Relaxed surfaces of Cr3B4 (Immm)

Miller indices refer to the conventional cell with roughly a = 2.9 Å, b = 3.0 Å, c = 13.0 Å. A slab's termination, or an adsorbate's site, needn't be the most stable one. Unless it was free, the lattice is the bulk crystal's, which may come from another functional.

A (112) slab (48 B and 36 Cr atoms), relaxed in r2SCAN:
84
Lattice="8.0218 0 0 3.4967 7.1464 0 0 0 25.1514" pbc="T T F"
B 1.792 2.346 7.238
B 7.552 5.919 7.238
B 5.579 3.511 7.362
B 11.338 7.085 7.362
Cr 3.344 0.799 7.491
Cr 9.103 4.372 7.491
B 1.226 0.77 7.674
Cr 7.496 2.118 7.694
B 6.986 4.343 7.674
Cr 5.233 5.691 7.694
B 5.19 1.968 7.887
Cr 3.546 3.417 7.905
B 2.927 5.541 7.887
Cr 9.305 6.99 7.905
B 2.195 0.218 9.151
B 7.954 3.792 9.151
B 6.15 1.4 9.303
B 3.888 4.973 9.303
Cr 1.59 2.291 9.387
Cr 7.349 5.864 9.387
Cr 7.989 0.049 9.631
Cr 5.726 3.623 9.631
Cr 4.073 1.353 9.804
Cr 9.833 4.926 9.804
B 7.514 2.257 9.866
B 5.252 5.83 9.866
B 3.389 3.437 10.018
B 9.148 7.01 10.018
B 8.559 1.705 11.158
B 6.296 5.278 11.158
Cr 2.143 0.21 11.317
B 4.424 2.884 11.312
Cr 7.902 3.783 11.317
B 10.184 6.457 11.312
Cr 6.239 1.531 11.588
Cr 3.976 5.104 11.588
B 8.066 0.168 11.848
Cr 2.337 2.855 11.846
B 5.803 3.741 11.848
Cr 8.096 6.428 11.846
B 3.923 1.357 12.009
B 9.682 4.93 12.009
B 6.849 3.196 13.142
B 4.586 6.769 13.142
B 4.968 0.811 13.303
Cr 8.435 1.697 13.305
B 2.706 4.384 13.303
Cr 6.172 5.271 13.305
Cr 4.532 3.022 13.563
Cr 10.292 6.595 13.563
Cr 2.869 0.769 13.834
B 6.347 1.669 13.839
Cr 8.629 4.342 13.834
B 4.084 5.242 13.839
B 2.212 2.848 13.993
B 7.972 6.421 13.993
B 7.382 1.115 15.134
B 5.12 4.688 15.134
B 3.257 2.296 15.285
Cr 6.698 3.2 15.347
B 9.016 5.869 15.285
Cr 4.435 6.773 15.347
Cr 5.045 0.93 15.52
Cr 2.782 4.503 15.52
Cr 1.16 2.262 15.764
B 4.621 3.152 15.848
Cr 6.919 5.835 15.764
B 10.38 6.726 15.848
B 2.817 0.761 16
B 8.577 4.334 16
Cr 7.225 1.135 17.246
Cr 4.963 4.708 17.246
B 5.581 2.585 17.265
B 3.319 6.158 17.265
B 3.786 0.209 17.477
Cr 3.275 2.435 17.458
B 9.545 3.783 17.477
Cr 9.035 6.008 17.458
Cr 1.668 0.18 17.66
Cr 7.427 3.753 17.66
B 5.192 1.041 17.79
B 2.93 4.614 17.79
B 8.979 2.207 17.913
B 6.716 5.78 17.913

A (110) slab (40 B and 30 Cr atoms), relaxed in r2SCAN with the first 28 atoms held:
70
Lattice="6.7493 0 0 -2.5932 8.0512 0 0 0 23.7964" pbc="T T F"
Cr 4.091 0.413 10.308
Cr 1.866 1.893 10.321
B 3.985 2.605 10.308
B 0.675 3.727 10.321
Cr 2.794 4.438 10.308
Cr 0.57 5.919 10.321
B 2.688 6.63 10.308
B -0.621 7.752 10.321
Cr 6.653 0.195 11.37
B 5.194 1.947 11.364
B 0.067 2.469 11.377
Cr 5.357 4.221 11.37
B 3.897 5.973 11.364
B -1.23 6.494 11.377
B 4.585 0.689 12.42
B 1.276 1.812 12.433
Cr 3.394 2.523 12.42
Cr 1.17 4.004 12.432
B 3.289 4.715 12.42
B -0.021 5.837 12.433
Cr 2.098 6.549 12.42
Cr -0.127 8.029 12.432
B 5.794 0.032 13.476
B 0.667 0.554 13.489
Cr 5.957 2.306 13.482
B 4.498 4.058 13.476
B -0.63 4.579 13.489
Cr 4.66 6.331 13.482
B 5.272 1.864 7.214
B 0.086 2.385 7.219
B 3.976 5.89 7.214
B -1.21 6.41 7.219
Cr 6.704 0.052 7.32
Cr 5.408 4.077 7.32
B 1.381 1.651 8.048
B 0.085 5.676 8.048
B 4.645 0.535 8.062
B 3.349 4.561 8.062
Cr 3.489 2.365 8.287
Cr 1.254 3.825 8.283
Cr 2.193 6.391 8.287
Cr -0.043 7.851 8.283
B 0.753 0.422 9.271
Cr 6.052 2.144 9.348
B 4.562 3.916 9.276
B -0.544 4.448 9.271
Cr 4.755 6.169 9.348
B 3.266 7.942 9.276
Cr 3.989 0.559 14.468
Cr 1.814 2.063 14.477
B 3.967 2.74 14.495
B 0.566 3.847 14.521
Cr 2.692 4.585 14.468
Cr 0.518 6.089 14.477
B 2.67 6.766 14.495
B -0.731 7.872 14.521
Cr 6.544 0.357 15.562
Cr 5.248 4.383 15.562
B 5.15 2.078 15.669
B 0.003 2.604 15.721
B 3.853 6.103 15.669
B -1.294 6.63 15.721
Cr 2.499 0.093 16.475
Cr 3.285 2.617 16.489
Cr 1.203 4.119 16.475
Cr 1.989 6.643 16.489
B 4.522 0.762 16.579
B 1.27 1.844 16.59
B 3.225 4.787 16.579
B -0.027 5.87 16.59

A (015) slab (48 B and 36 Cr atoms), relaxed in r2SCAN:
84
Lattice="5.8269 0 0 1.3907 10.0005 0 0 0 24.9302" pbc="T T F"
B 2.918 4.7 7.26
B 5.831 4.7 7.26
B 1.46 8.489 7.277
B 4.373 8.489 7.277
Cr 3.011 0.722 7.481
Cr 5.925 0.722 7.481
Cr 1.462 3.17 7.688
Cr 4.375 3.17 7.688
B 1.456 5.334 7.666
B 4.37 5.334 7.666
B 2.915 9.127 7.737
B 5.828 9.127 7.737
Cr 2.916 6.94 7.754
Cr 5.829 6.94 7.754
B 2.9 2.34 9.093
B 5.814 2.34 9.093
B 1.444 6.343 9.206
B 4.358 6.343 9.206
Cr 1.415 8.489 9.445
Cr 4.328 8.489 9.445
Cr 2.904 4.695 9.557
Cr 5.818 4.695 9.557
Cr 1.44 0.763 9.655
Cr 4.353 0.763 9.655
B 1.439 2.952 9.818
B 4.353 2.952 9.818
B 2.89 6.985 9.949
B 5.804 6.985 9.949
B 1.452 4.06 11.124
B 4.366 4.06 11.124
B 1.406 9.988 11.097
B 4.319 9.988 11.097
Cr 1.439 6.214 11.366
Cr 4.352 6.214 11.366
Cr 2.9 2.346 11.468
Cr 5.814 2.346 11.468
Cr 2.869 8.45 11.66
Cr 5.782 8.45 11.66
B 1.461 0.622 11.818
B 4.374 0.622 11.818
B 2.9 4.68 11.854
B 5.814 4.68 11.854
B 1.452 1.728 13.112
B 4.366 1.728 13.112
B 1.404 7.671 13.076
B 4.317 7.671 13.076
Cr 1.436 3.9 13.27
Cr 4.349 3.9 13.27
Cr 0.013 0.004 13.462
Cr 2.927 0.004 13.462
Cr 2.865 6.136 13.564
Cr 5.779 6.136 13.564
B 2.898 2.362 13.833
B 5.812 2.362 13.833
B 2.852 8.29 13.806
B 5.765 8.29 13.806
B 1.414 5.365 14.982
B 4.327 5.365 14.982
B 2.865 9.398 15.112
B 5.779 9.398 15.112
Cr 1.473 1.587 15.275
Cr 4.387 1.587 15.275
Cr 1.4 7.655 15.373
Cr 4.313 7.655 15.373
Cr 2.89 3.861 15.485
Cr 5.803 3.861 15.485
B 2.86 6.007 15.724
B 5.773 6.007 15.724
B 0.013 0.01 15.837
B 2.927 0.01 15.837
B 1.389 3.223 17.193
B 4.303 3.223 17.193
Cr 1.388 5.41 17.176
Cr 4.302 5.41 17.176
Cr 2.842 9.18 17.242
Cr 5.756 9.18 17.242
B 2.848 7.016 17.264
B 5.761 7.016 17.264
Cr 2.816 1.628 17.449
Cr 5.729 1.628 17.449
B 2.845 3.861 17.653
B 5.758 3.861 17.653
B 1.386 7.65 17.67
B 4.3 7.65 17.67

A (114) slab (48 B and 36 Cr atoms), relaxed in r2SCAN:
84
Lattice="7.956 0 0 2.0676 8.2019 0 0 0 24.0172" pbc="T T F"
B 2.046 1.571 7.181
Cr 8.449 3.042 7.213
B 3.08 5.672 7.181
Cr 9.483 7.142 7.213
B 0.599 0.872 7.523
B 1.633 4.973 7.523
B 5.061 1.842 7.818
Cr 3.262 3.367 7.754
B 6.095 5.943 7.818
Cr 4.295 7.468 7.754
B 3.481 1.166 7.901
B 4.515 5.267 7.901
Cr 5.942 3.772 8.235
Cr 6.975 7.873 8.235
Cr 6.859 1.35 8.854
B 1.463 3.949 8.905
Cr 7.893 5.451 8.854
B 2.497 8.05 8.905
B 7.843 3.288 9.255
B 8.877 7.389 9.255
Cr 1.65 1.685 9.447
Cr 2.684 5.786 9.447
B 3.341 0.182 9.489
B 4.375 4.283 9.489
Cr 4.353 2.06 9.854
B 2.824 3.576 9.866
Cr 5.387 6.161 9.854
B 3.858 7.677 9.866
B 7.781 2.228 10.637
B 8.814 6.329 10.637
Cr 6.241 3.771 10.694
Cr 7.274 7.871 10.694
B 6.188 1.599 10.992
B 7.222 5.7 10.992
Cr 7.944 0.002 11.148
Cr 8.978 4.103 11.148
B 2.791 2.535 11.256
B 3.824 6.636 11.256
Cr 2.746 0.364 11.559
B 1.196 1.874 11.607
Cr 3.78 4.465 11.559
B 2.23 5.974 11.607
B 6.169 0.567 12.411
B 7.203 4.668 12.411
Cr 4.619 2.077 12.458
Cr 5.653 6.178 12.458
B 5.609 4.007 12.761
B 6.642 8.107 12.761
Cr 7.377 2.438 12.869
Cr 8.411 6.539 12.869
B 1.177 0.842 13.025
B 2.211 4.943 13.025
Cr 2.159 2.771 13.324
Cr 3.192 6.872 13.324
B 7.541 0.212 13.38
B 8.575 4.313 13.38
Cr 3.012 0.381 14.163
B 5.575 2.965 14.151
Cr 4.046 4.482 14.163
B 6.609 7.066 14.151
B 4.025 2.259 14.528
B 5.058 6.36 14.528
Cr 5.716 0.756 14.57
Cr 6.749 4.857 14.57
B 8.512 3.253 14.762
B 9.546 7.354 14.762
B 6.936 2.593 15.112
B 7.969 6.694 15.112
Cr 0.506 1.091 15.164
Cr 1.54 5.192 15.164
Cr 2.457 2.77 15.783
Cr 3.491 6.871 15.783
B 3.884 1.275 16.116
B 4.918 5.376 16.116
B 2.304 0.599 16.199
B 3.338 4.7 16.199
Cr 5.138 3.175 16.264
Cr 6.171 7.276 16.264
B 6.767 1.568 16.494
B 7.8 5.669 16.494
B 5.319 0.87 16.837
Cr 7.906 3.5 16.804
B 6.353 4.971 16.837
Cr 8.94 7.601 16.804

A (110) slab (80 B and 60 Cr atoms), relaxed in r2SCAN:
140
Lattice="8.4585 0 0 -4.3202 12.8485 0 0 0 24.8518" pbc="T T F"
B 3.327 1.84 7.234
B 7.556 1.84 7.234
B 1.124 4.592 7.235
B 5.353 4.592 7.235
Cr -1.007 3.988 7.348
Cr 3.222 3.988 7.348
Cr 1.146 2.47 7.362
Cr 5.375 2.47 7.362
B 2.212 0.798 8.023
B 6.441 0.798 8.023
B 0.065 5.671 8.056
B 4.294 5.671 8.056
Cr 0.054 0.074 8.342
Cr 4.284 0.074 8.342
Cr -2.085 6.374 8.31
Cr 2.144 6.374 8.31
B 0.093 7.313 8.276
B 4.322 7.313 8.276
B -2.061 12.001 8.282
B 2.168 12.001 8.282
B -1.001 8.267 9.13
B 3.228 8.267 9.13
B -3.168 11.036 9.108
B 1.062 11.036 9.108
B 1.223 1.772 9.307
B 5.452 1.772 9.307
Cr 3.289 2.431 9.344
Cr 7.518 2.431 9.344
B -0.912 4.7 9.315
B 3.318 4.7 9.315
Cr 1.098 8.805 9.332
Cr 5.328 8.805 9.332
Cr -1.055 10.501 9.325
Cr 3.175 10.501 9.325
Cr 1.165 4.036 9.353
Cr 5.394 4.036 9.353
B -1.986 7.313 10.311
B 2.244 7.313 10.311
B 0.09 12.005 10.307
B 4.319 12.005 10.307
Cr 2.271 0.039 10.377
Cr 6.5 0.039 10.377
B 0.161 0.868 10.352
B 4.39 0.868 10.352
B 2.241 5.604 10.354
B 6.47 5.604 10.354
Cr 0.127 6.417 10.372
Cr 4.356 6.417 10.372
Cr -0.933 8.834 11.348
Cr 3.296 8.834 11.348
B 3.359 1.831 11.405
B 7.588 1.831 11.405
Cr 1.233 2.412 11.392
Cr 5.462 2.412 11.392
Cr -0.891 4.061 11.38
Cr 3.338 4.061 11.38
B 1.221 4.642 11.416
B 5.451 4.642 11.416
B 1.192 8.263 11.364
B 5.421 8.263 11.364
Cr -3.069 10.499 11.365
Cr 1.16 10.499 11.365
B -0.95 11.074 11.371
B 3.279 11.074 11.371
Cr 0.215 0.031 12.426
Cr 4.445 0.031 12.426
B 2.323 0.884 12.435
B 6.552 0.884 12.435
B 0.175 5.6 12.439
B 4.404 5.6 12.439
Cr -1.945 6.456 12.426
Cr 2.284 6.456 12.426
B 0.165 7.311 12.412
B 4.394 7.311 12.412
B -1.983 12.027 12.417
B 2.246 12.027 12.417
B -0.882 8.27 13.436
B 3.348 8.27 13.436
B -3.019 11.08 13.447
B 1.21 11.08 13.447
B 1.29 1.838 13.481
B 5.519 1.838 13.481
Cr 3.409 2.412 13.487
Cr 7.638 2.412 13.487
Cr 1.273 4.078 13.504
Cr 5.502 4.078 13.504
B -0.852 4.648 13.488
B 3.377 4.648 13.488
Cr 1.231 8.85 13.471
Cr 5.46 8.85 13.471
Cr -0.893 10.5 13.46
Cr 3.336 10.5 13.46
Cr 2.389 0.024 14.474
Cr 6.618 0.024 14.474
B 0.25 0.906 14.544
B 4.479 0.906 14.544
B 2.325 5.599 14.541
B 6.555 5.599 14.541
Cr 0.213 6.494 14.48
Cr 4.442 6.494 14.48
B -1.902 7.307 14.497
B 2.328 7.307 14.497
B 0.179 12.044 14.5
B 4.408 12.044 14.5
Cr 1.394 2.41 15.527
Cr 5.624 2.41 15.527
Cr -0.759 4.106 15.519
Cr 3.471 4.106 15.519
B 1.251 8.211 15.536
B 5.481 8.211 15.536
Cr -0.825 8.875 15.499
Cr 3.404 8.875 15.499
Cr -2.949 10.48 15.508
Cr 1.28 10.48 15.508
B -0.883 11.139 15.545
B 3.346 11.139 15.545
B 3.507 1.875 15.744
B 7.736 1.875 15.744
B 1.341 4.644 15.722
B 5.57 4.644 15.722
Cr -1.804 6.538 16.542
Cr 2.425 6.538 16.542
Cr -3.944 12.838 16.51
Cr 0.285 12.838 16.51
B 2.401 0.91 16.569
B 6.63 0.91 16.569
B 0.247 5.598 16.576
B 4.476 5.598 16.576
B 0.275 7.241 16.795
B 4.504 7.241 16.795
B -1.872 12.113 16.829
B 2.357 12.113 16.829
Cr -2.882 8.923 17.504
Cr 1.347 8.923 17.504
Cr -0.806 10.441 17.49
Cr 3.423 10.441 17.49
B -0.784 8.319 17.617
B 3.445 8.319 17.617
B -2.987 11.071 17.618
B 1.242 11.071 17.618
